Relaxed surfaces of Li5Ag5Mg2 (C2/m)

Miller indices refer to the conventional cell with roughly a = 13.7 Å, b = 4.6 Å, c = 7.9 Å, beta = 125.3°. A slab's termination, or an adsorbate's site, needn't be the most stable one. Unless it was free, the lattice is the bulk crystal's, which may come from another functional.

A (311) slab (25 Ag, 25 Li and 10 Mg atoms), relaxed in r2SCAN:
60
Lattice="9.0682 0 0 0.0189 9.6931 0 0 0 23.6958" pbc="T T F"
Mg 6.707 1.507 7.049
Li 6.899 8.114 6.993
Mg 2.39 1.499 7.156
Li 2.053 4.652 7.192
Li 7.038 4.661 7.231
Li 2.235 8.121 7.203
Li 4.568 6.409 7.334
Ag 9.071 2.818 7.548
Ag 4.559 3.194 7.47
Ag 0.013 6.66 7.537
Ag 0.021 9.636 7.491
Ag 4.593 9.518 7.569
Ag 2.313 6.383 9.367
Ag 6.827 6.482 9.359
Ag 6.844 3.019 9.541
Ag 2.302 3.092 9.539
Mg 9.076 4.753 9.522
Li 6.818 9.563 9.474
Ag 2.38 9.61 9.55
Li 0.1 1.433 9.724
Li 4.535 1.56 9.657
Mg 4.608 4.781 9.653
Li 4.53 7.896 9.669
Li 0.117 8.031 9.701
Li 0.041 3.099 11.848
Ag 4.576 3.099 11.848
Li 2.346 4.754 11.753
Li 6.81 4.755 11.775
Ag 0.045 6.301 11.798
Mg 2.314 7.954 11.82
Ag 4.584 9.568 11.76
Li 2.341 1.443 11.921
Li 6.805 1.444 11.943
Ag 4.586 6.323 11.936
Mg 6.856 7.937 11.875
Ag 0.057 9.59 11.897
Mg 4.543 1.417 14.043
Li 4.616 4.638 14.039
Li 9.051 4.766 13.971
Li 9.053 7.86 13.995
Li 4.64 7.996 14.027
Ag 6.79 6.281 14.146
Mg 0.075 1.445 14.174
Ag 6.849 3.106 14.157
Ag 2.307 3.18 14.155
Li 2.352 6.328 14.221
Ag 2.343 9.41 14.337
Ag 6.857 9.509 14.329
Ag 0.08 3.38 16.148
Ag 4.577 6.374 16.127
Ag 4.592 3.004 16.226
Ag 0.08 6.256 16.205
Ag 0.088 9.231 16.158
Li 4.602 9.483 16.362
Li 2.113 1.537 16.465
Li 7.099 1.546 16.504
Mg 6.761 4.699 16.54
Li 6.935 7.771 16.493
Mg 2.444 4.691 16.647
Li 2.271 7.777 16.703

A (010) slab (25 Ag, 25 Li and 10 Mg atoms), relaxed in r2SCAN:
60
Lattice="7.8446 0 0 -0.026 11.2972 0 0 0 23.4983" pbc="T T F"
Li 1.333 1.212 6.955
Li 6.653 4.43 7.025
Li 1.165 6.867 7.025
Li 6.486 10.086 6.955
Mg 3.937 2.747 7.283
Ag 1.52 4.044 7.337
Ag 6.298 7.253 7.337
Mg 3.882 8.55 7.283
Ag 6.414 1.546 7.394
Li 3.909 5.649 7.365
Ag 1.405 9.751 7.394
Ag 3.922 0 7.553
Li 0 0 9.272
Ag -0.013 5.649 9.27
Mg 0.007 2.862 9.385
Mg 7.812 8.435 9.385
Ag 2.564 1.739 9.526
Ag 5.273 3.942 9.468
Ag 2.546 7.355 9.468
Ag 5.255 9.559 9.526
Li 5.214 1.039 9.648
Li 2.58 4.609 9.605
Li 5.238 6.688 9.605
Li 2.605 10.258 9.648
Ag 3.922 0 11.749
Li 1.281 0.835 11.749
Ag 6.619 1.995 11.749
Mg 3.966 2.81 11.749
Ag 1.291 3.607 11.749
Li 6.651 4.819 11.749
Li 3.909 5.649 11.749
Li 1.168 6.478 11.749
Ag 6.527 7.69 11.749
Mg 3.853 8.487 11.749
Ag 1.199 9.303 11.749
Li 6.538 10.462 11.749
Li 5.214 1.039 13.85
Li 2.58 4.609 13.894
Li 5.238 6.688 13.894
Li 2.605 10.258 13.85
Ag 2.564 1.739 13.972
Ag 5.273 3.942 14.03
Ag 2.546 7.355 14.03
Ag 5.255 9.559 13.972
Mg 0.007 2.862 14.114
Mg 7.812 8.435 14.114
Li 0 0 14.226
Ag -0.013 5.649 14.229
Ag 3.922 0 15.946
Ag 6.414 1.546 16.105
Li 3.909 5.649 16.134
Ag 1.405 9.751 16.105
Mg 3.937 2.747 16.216
Ag 1.52 4.044 16.161
Ag 6.298 7.253 16.161
Mg 3.882 8.55 16.216
Li 1.333 1.212 16.543
Li 6.653 4.43 16.474
Li 1.165 6.867 16.474
Li 6.486 10.086 16.543

A (31-3) slab (25 Ag, 25 Li and 10 Mg atoms), relaxed in r2SCAN:
60
Lattice="9.6826 0 0 -3.1026 9.1832 0 0 0 23.5458" pbc="T T F"
Li 6.185 3.99 7.033
Li 0.288 5.134 7.003
Li -0.361 8.601 7.027
Li 6.824 0.594 7.072
Mg 4.888 6.974 7.319
Ag 4.293 1.843 7.39
Mg 1.582 2.206 7.368
Ag 8.594 2.691 7.383
Li 3.227 4.596 7.403
Ag -2.093 6.454 7.411
Ag 2.131 7.325 7.416
Ag 6.545 9.167 7.627
Ag 6.415 2.302 9.285
Li 0.053 6.859 9.322
Mg 4.8 0.026 9.431
Mg 8.067 4.542 9.402
Ag 5.343 5.178 9.437
Ag 1.146 4.003 9.501
Ag 2.065 0.597 9.626
Ag 4.414 8.589 9.574
Li -0.55 1.644 9.67
Li 3.724 2.989 9.654
Li 2.821 6.196 9.651
Li 6.977 7.537 9.666
Li 6.906 0.961 11.705
Li 5.871 3.721 11.7
Li 9.644 0.006 11.773
Ag 4.182 1.391 11.783
Mg 1.588 2.379 11.792
Ag -1.065 3.222 11.788
Ag 3.251 4.597 11.773
Li 0.632 5.473 11.846
Ag 7.568 5.972 11.758
Mg 4.915 6.815 11.754
Ag 2.32 7.804 11.762
Li -0.404 8.234 11.841
Li -0.474 1.657 13.88
Li 3.681 2.999 13.895
Li 2.778 6.205 13.892
Li 7.052 7.55 13.876
Ag 4.437 8.598 13.92
Ag 2.088 0.605 13.971
Ag 5.357 5.191 14.044
Ag 1.16 4.016 14.109
Mg -1.564 4.653 14.144
Mg 1.702 9.168 14.115
Li 6.449 2.335 14.224
Ag 0.087 6.892 14.261
Ag 9.64 0.027 15.918
Ag 4.371 1.87 16.13
Ag 8.596 2.74 16.134
Li 3.275 4.598 16.142
Mg 1.614 2.22 16.226
Ag -2.092 6.503 16.163
Mg 4.921 6.989 16.178
Ag 2.209 7.351 16.156
Li 6.864 0.593 16.519
Li 6.214 4.06 16.543
Li 0.318 5.205 16.512
Li -0.321 8.6 16.473

A (30-1) slab (25 Ag, 25 Li and 10 Mg atoms), relaxed in r2SCAN:
60
Lattice="4.5492 0 0 0 19.3122 0 0 0 23.7102" pbc="T T F"
Mg 2.275 11.604 7.049
Li 2.275 14.7 7.02
Mg 2.275 1.686 7.125
Li 2.275 4.722 7.188
Li 0 6.535 7.201
Li 2.275 17.807 7.238
Li 2.275 8.549 7.293
Ag 0 0.139 7.5
Ag 0 3.247 7.466
Ag 0 10.19 7.558
Ag 0 13.169 7.582
Ag 0 16.071 7.611
Ag 2.275 6.592 9.22
Ag 2.275 3.315 9.506
Li 0 5.011 9.492
Mg 0 8.287 9.514
Li 2.275 13.15 9.52
Ag 2.275 16.167 9.505
Ag 2.275 0.197 9.564
Li 0 1.765 9.617
Ag 2.275 10.044 9.585
Mg 0 17.819 9.673
Li 0 11.535 9.807
Li 0 14.709 9.844
Ag 0 3.439 11.691
Mg 2.275 5.076 11.684
Ag 0 6.676 11.718
Li 2.275 8.254 11.678
Li 2.275 17.854 11.823
Li 0 0.225 11.855
Li 2.275 1.908 11.887
Ag 0 9.881 11.855
Li 2.275 11.508 12.032
Ag 0 13.087 11.992
Mg 2.275 14.687 12.026
Ag 0 16.324 12.02
Li 0 5.054 13.866
Li 0 8.227 13.904
Mg 0 1.944 14.038
Ag 2.275 0.253 14.146
Ag 2.275 9.718 14.125
Li 0 17.998 14.093
Ag 2.275 3.595 14.206
Li 2.275 6.612 14.19
Mg 0 11.475 14.196
Li 0 14.752 14.219
Ag 2.275 16.448 14.204
Ag 2.275 13.17 14.49
Ag 0 3.691 16.1
Ag 0 6.593 16.128
Ag 0 0.311 16.21
Ag 0 9.572 16.153
Ag 0 16.515 16.244
Li 2.275 11.214 16.417
Li 2.275 1.955 16.472
Li 0 13.227 16.509
Li 2.275 15.041 16.522
Mg 2.275 18.077 16.585
Li 2.275 5.062 16.691
Mg 2.275 8.159 16.661

A (001) slab (10 Ag, 10 Li and 4 Mg atoms), relaxed in r2SCAN with the first 12 atoms held:
24
Lattice="4.5492 0 0 -2.2746 6.8843 0 0 0 25.6983" pbc="T T F"
Li 2.275 0.048 10.345
Mg 0 2.356 10.408
Li 2.275 4.573 10.388
Li 0 0 12.022
Ag 0 4.656 11.982
Ag 2.275 2.228 12.062
Mg 2.275 4.528 13.637
Li 0 2.312 13.656
Li 0 6.837 13.7
Ag 2.275 2.242 15.24
Ag 2.275 6.866 15.213
Ag 0 4.503 15.268
Li 0 2.3 7.243
Li 2.275 4.655 7.214
Mg 2.275 0.058 7.253
Ag 2.275 2.403 8.755
Ag 0 4.638 8.818
Ag 2.275 6.862 8.798
Li 0 2.299 16.742
Li 2.275 4.589 16.924
Mg 0 6.715 16.896
Ag 2.275 2.192 18.32
Ag 0 0.323 18.411
Li 0 4.079 18.944

A (20-1) slab (20 Ag, 20 Li and 8 Mg atoms), relaxed in r2SCAN:
48
Lattice="4.5492 0 0 0 13.7389 0 0 0 27.3009" pbc="T T F"
Li 0 13.682 7.225
Li 2.275 11.974 7.789
Li 0 5.63 7.862
Ag 2.275 3.898 8.527
Ag 0 10.683 8.521
Mg 2.275 9.042 8.598
Mg 0 2.356 8.854
Ag 2.275 0.746 8.985
Ag 0 7.825 9.549
Li 2.275 6.234 9.841
Li 0 13.058 9.917
Ag 0 4.661 10.43
Ag 2.275 11.383 10.371
Li 2.275 3.04 10.934
Li 0 10.072 11.092
Ag 2.275 8.524 11.475
Ag 0 1.672 11.606
Mg 2.275 0.033 11.825
Mg 0 6.921 12.139
Ag 2.275 5.333 12.407
Ag 0 12.343 12.637
Li 2.275 10.863 13.079
Li 0 4.026 13.167
Li 2.275 2.351 13.563
Li 0 9.329 13.738
Li 2.275 7.654 14.134
Li 0 0.817 14.222
Ag 2.275 13.076 14.664
Ag 0 6.347 14.894
Mg 2.275 4.759 15.162
Mg 0 11.647 15.476
Ag 2.275 10.008 15.695
Ag 0 3.156 15.826
Li 2.275 1.608 16.209
Li 0 8.64 16.367
Ag 0 0.296 16.93
Ag 2.275 7.019 16.871
Li 2.275 12.361 17.384
Li 0 5.446 17.46
Ag 2.275 3.855 17.751
Ag 0 10.934 18.316
Mg 2.275 9.324 18.447
Mg 0 2.638 18.703
Ag 2.275 0.997 18.78
Ag 0 7.781 18.774
Li 2.275 6.05 19.439
Li 0 13.445 19.512
Li 2.275 11.737 20.076

A (40-1) slab (40 Ag, 40 Li and 16 Mg atoms), relaxed in r2SCAN:
96
Lattice="4.5492 0 0 0 26.0814 0 0 0 27.9916" pbc="T T F"
Li 0 25.286 7.21
Li 2.275 1.714 7.527
Li 0 14.774 7.486
Mg 2.275 4.892 7.872
Mg 0 18.065 7.976
Ag 2.275 16.558 8.106
Ag 0 3.395 8.17
Li 2.275 7.981 8.228
Li 0 21.196 8.489
Ag 0 6.375 8.643
Ag 2.275 19.574 8.668
Li 2.275 11.104 8.957
Ag 2.275 25.464 9.031
Ag 0 9.252 9.089
Ag 2.275 22.546 9.082
Ag 0 12.627 9.525
Mg 2.275 14.225 9.555
Li 0 24.09 9.567
Mg 0 1.044 9.662
Ag 0 15.905 9.95
Ag 2.275 2.875 9.981
Li 2.275 6.132 10.47
Li 2.275 17.486 10.517
Li 0 4.353 10.595
Li 0 19.256 10.622
Ag 2.275 9.081 10.896
Li 2.275 20.78 11.069
Li 0 7.606 11.171
Ag 0 22.202 11.342
Mg 0 10.652 11.443
Mg 2.275 23.875 11.485
Ag 2.275 12.318 11.59
Li 2.275 0.829 11.734
Li 0 13.904 11.904
Ag 0 25.423 11.987
Ag 2.275 15.366 12.156
Ag 0 2.263 12.298
Li 2.275 4.003 12.526
Li 0 17.022 12.521
Ag 2.275 18.748 12.893
Ag 0 5.622 12.979
Mg 2.275 7.299 13.169
Mg 0 20.283 13.347
Li 2.275 10.306 13.493
Ag 2.275 21.9 13.562
Ag 0 8.875 13.703
Li 0 23.397 13.844
Li 0 11.872 13.974
Li 2.275 25.05 14.017
Li 2.275 13.525 14.148
Ag 2.275 1.966 14.289
Ag 0 15.022 14.43
Li 0 0.535 14.498
Mg 2.275 16.638 14.644
Mg 0 3.541 14.822
Ag 2.275 5.218 15.012
Ag 0 18.174 15.099
Li 0 6.837 15.466
Li 2.275 19.899 15.471
Ag 2.275 8.577 15.694
Ag 0 21.556 15.835
Ag 2.275 11.498 16.004
Li 2.275 23.018 16.087
Li 0 10.012 16.258
Ag 0 24.604 16.402
Mg 2.275 0.189 16.549
Mg 0 13.047 16.506
Ag 2.275 14.719 16.65
Li 2.275 3.234 16.821
Li 0 16.142 16.922
Ag 0 1.759 17.095
Li 2.275 6.487 17.396
Li 2.275 17.665 17.37
Li 0 4.708 17.521
Li 0 19.436 17.475
Ag 0 7.965 18.011
Ag 2.275 21.017 18.042
Mg 2.275 9.796 18.329
Li 2.275 12.832 18.425
Mg 0 22.697 18.437
Ag 2.275 24.295 18.467
Ag 2.275 1.589 18.902
Ag 0 14.376 18.91
Ag 0 11.457 18.961
Li 0 25.818 19.035
Ag 2.275 4.465 19.348
Ag 0 17.348 19.323
Li 2.275 15.725 19.503
Li 0 2.859 19.764
Ag 2.275 7.445 19.822
Ag 0 20.363 19.886
Mg 2.275 18.856 20.016
Mg 0 5.948 20.12
Li 0 9.126 20.464
Li 2.275 22.147 20.506
Li 2.275 11.635 20.782

A (100) slab (20 Ag, 20 Li and 8 Mg atoms), relaxed in r2SCAN:
48
Lattice="7.8446 0 0 0 9.0983 0 0 0 25.6972" pbc="T T F"
Li 0.037 8.889 7.156
Ag 3.936 6.899 7.483
Li 5.26 4.462 8.081
Li 5.13 0.131 8.228
Li 1.321 2.462 8.183
Li 1.315 6.578 8.242
Ag 2.447 9.027 8.789
Ag 6.486 6.901 8.861
Ag 6.559 2.244 9.306
Ag 2.711 4.598 9.342
Mg 3.864 2.162 9.904
Mg 7.804 4.641 9.974
Mg 7.838 9.033 10.031
Mg 3.957 6.943 10.102
Ag 1.264 2.358 10.943
Ag 5.204 4.47 10.938
Ag 1.327 6.8 11.143
Ag 5.267 0.061 11.186
Li 2.533 0.057 11.72
Li 6.54 6.783 11.776
Li 6.607 2.287 12.01
Li 2.579 4.556 11.994
Li 3.909 2.236 12.849
Ag 7.832 4.601 12.849
Li 3.909 6.959 12.849
Ag 7.832 8.997 12.849
Li 1.212 2.287 13.687
Li 5.239 4.556 13.703
Li 1.279 6.783 13.921
Li 5.285 0.057 13.977
Ag 2.552 0.061 14.511
Ag 6.491 6.8 14.555
Ag 6.554 2.358 14.754
Ag 2.614 4.47 14.759
Mg 3.862 6.943 15.595
Mg 0.015 4.641 15.723
Mg 7.825 9.033 15.666
Mg 3.954 2.162 15.793
Ag 1.26 2.244 16.392
Ag 5.108 4.598 16.355
Ag 1.333 6.901 16.836
Ag 5.372 9.027 16.908
Li 2.688 0.131 17.47
Li 6.497 2.462 17.514
Li 6.503 6.578 17.455
Li 2.558 4.462 17.617
Ag 3.882 6.899 18.214
Li 7.782 8.889 18.541

A (201) slab (40 Ag, 40 Li and 16 Mg atoms), relaxed in r2SCAN:
96
Lattice="4.5492 0 0 0 26.1284 0 0 0 27.9671" pbc="T T F"
Li 0 23.437 7.037
Li 2.275 15.766 7.487
Li 0 2.653 7.551
Mg 0 8.08 8.012
Mg 2.275 21.195 7.979
Ag 0 5.274 8.2
Ag 2.275 18.373 8.166
Li 2.275 0.649 8.627
Ag 0 10.737 8.628
Li 0 13.755 8.602
Ag 2.275 23.853 8.573
Ag 0 16.624 8.925
Ag 2.275 3.526 8.976
Li 2.275 6.292 9.037
Li 0 19.389 9.002
Ag 2.275 9.05 9.441
Ag 0 22.125 9.462
Mg 2.275 11.89 9.591
Mg 0 24.975 9.663
Ag 2.275 14.631 9.896
Ag 0 1.573 9.976
Li 0 4.161 10.521
Li 2.275 17.229 10.47
Li 0 6.943 10.612
Li 2.275 20.017 10.586
Li 0 9.754 11.013
Li 2.275 22.833 11.025
Ag 0 12.513 11.113
Ag 2.275 25.577 11.168
Mg 2.275 2.276 11.449
Mg 0 15.349 11.381
Ag 2.275 5.126 11.697
Ag 0 18.178 11.665
Li 2.275 7.889 11.996
Li 0 20.941 12.008
Ag 2.275 10.681 12.211
Ag 0 23.73 12.229
Li 2.275 13.373 12.404
Li 0 0.301 12.478
Ag 2.275 16.053 12.934
Ag 0 2.981 13.002
Mg 0 5.764 13.234
Mg 2.275 18.832 13.22
Ag 0 8.547 13.443
Ag 2.275 21.62 13.447
Li 0 11.314 13.666
Li 2.275 24.387 13.705
Li 0 14.136 13.939
Li 2.275 1.093 14.028
Li 2.275 3.915 14.301
Li 0 16.971 14.262
Ag 2.275 6.682 14.524
Ag 0 19.738 14.521
Mg 2.275 9.466 14.733
Mg 0 22.526 14.747
Ag 2.275 12.249 14.965
Ag 0 25.305 15.033
Li 2.275 14.929 15.489
Li 0 1.856 15.564
Ag 2.275 17.628 15.738
Ag 0 4.548 15.756
Li 0 7.341 15.971
Li 2.275 20.417 15.959
Ag 0 10.104 16.27
Ag 2.275 23.18 16.302
Mg 0 12.954 16.518
Mg 2.275 26.009 16.586
Ag 0 15.78 16.799
Ag 2.275 2.716 16.855
Li 0 18.525 16.942
Li 2.275 5.476 16.954
Li 2.275 8.287 17.356
Li 2.275 11.069 17.447
Li 0 21.341 17.381
Li 0 24.129 17.497
Ag 2.275 13.657 17.991
Ag 0 0.599 18.071
Mg 2.275 16.383 18.304
Mg 0 3.34 18.376
Ag 0 6.18 18.526
Ag 2.275 19.233 18.505
Li 0 8.938 18.93
Ag 0 11.704 18.991
Li 2.275 21.969 18.965
Ag 2.275 24.733 19.042
Ag 2.275 4.493 19.339
Li 0 14.581 19.34
Li 2.275 1.475 19.365
Ag 0 17.505 19.394
Ag 2.275 9.956 19.767
Ag 0 22.985 19.802
Mg 2.275 7.149 19.955
Mg 0 20.163 19.988
Li 2.275 12.577 20.416
Li 0 25.592 20.48
Li 2.275 17.921 20.93

A (310) slab (20 Ag, 20 Li and 8 Mg atoms), relaxed in r2SCAN with the first 17 atoms held:
48
Lattice="7.8446 0 0 3.9093 8.8583 0 0 0 25.9622" pbc="T T F"
Ag 10.452 8.182 10.843
Li 5.183 7.623 11.518
Mg 7.867 1.683 11.559
Li 6.495 4.62 11.578
Ag 9.151 4.105 12.2
Ag 2.629 1.054 12.32
Li 7.845 7.009 12.26
Li 5.284 0.539 12.941
Mg 3.913 3.476 12.961
Li 10.506 6.395 13.002
Ag 6.543 2.827 13.744
Ag 5.237 5.836 13.677
Ag 3.922 8.761 13.71
Li 1.273 2.269 14.419
Mg 7.867 5.187 14.46
Li 6.495 8.124 14.479
Ag 9.151 7.61 15.101
Li 6.5 8.206 7.292
Ag 3.42 1.91 8.145
Ag 2.428 4.57 8.112
Ag 8.891 7.043 8.111
Li 6.215 0.816 8.426
Li 5.038 4.113 8.542
Mg 3.832 6.995 8.589
Li 7.898 3.487 9.128
Ag 1.156 0.539 9.314
Ag 6.452 6.34 9.414
Mg 7.765 8.789 10.014
Li 9.21 5.798 10.241
Li 2.61 2.902 10.283
Ag 5.271 2.308 10.647
Ag 4.007 5.281 10.838
Li 3.899 1.628 15.237
Ag 2.591 4.533 15.193
Li 6.651 1.09 15.685
Li 5.273 4.141 15.887
Mg 3.951 6.873 15.894
Ag 1.355 0.481 16.582
Ag 7.949 3.454 16.598
Ag 6.648 6.452 16.616
Li 9.222 5.856 17.399
Li 2.743 2.933 17.492
Mg 7.759 8.733 17.611
Ag 5.443 2.169 17.73
Ag 10.466 8.377 17.76
Li 6.503 4.584 18.574
Li 5.054 7.51 18.63
Mg 7.998 1.695 18.705

A (11-1) slab (15 Ag, 15 Li and 6 Mg atoms), relaxed in r2SCAN:
36
Lattice="7.2362 0 0 1.5683 7.0787 0 0 0 24.9391" pbc="T T F"
Li 1.019 0.603 7.042
Li 5.201 4.433 7.044
Ag 3.142 2.57 7.481
Ag 7.57 6.089 7.526
Mg 3.625 0.026 8.477
Li 5.802 1.796 8.472
Mg 0.828 3.605 8.515
Ag 3.012 5.336 8.593
Ag 1.427 1.174 9.732
Ag 5.816 4.706 9.765
Li 3.64 2.988 9.933
Li 8.105 6.512 9.973
Ag 4.372 0.647 11.14
Li 6.611 2.387 11.146
Ag 1.539 4.178 11.189
Li 3.725 5.991 11.161
Ag 7.21 0.018 12.47
Mg 2.158 1.754 12.464
Li 4.376 3.557 12.47
Mg 6.595 5.361 12.475
Ag 7.214 2.937 13.75
Li 5.028 1.123 13.778
Li 2.141 4.727 13.793
Ag 4.381 6.468 13.799
Li 0.648 0.602 14.966
Li 5.113 4.126 15.006
Ag 2.936 2.408 15.174
Ag 7.326 5.941 15.207
Ag 5.741 1.778 16.346
Mg 7.925 3.509 16.425
Mg 3.559 0.009 16.462
Li 2.951 5.318 16.468
Ag 1.182 1.025 17.413
Ag 5.611 4.545 17.458
Li 3.552 2.682 17.895
Li 7.734 6.511 17.898
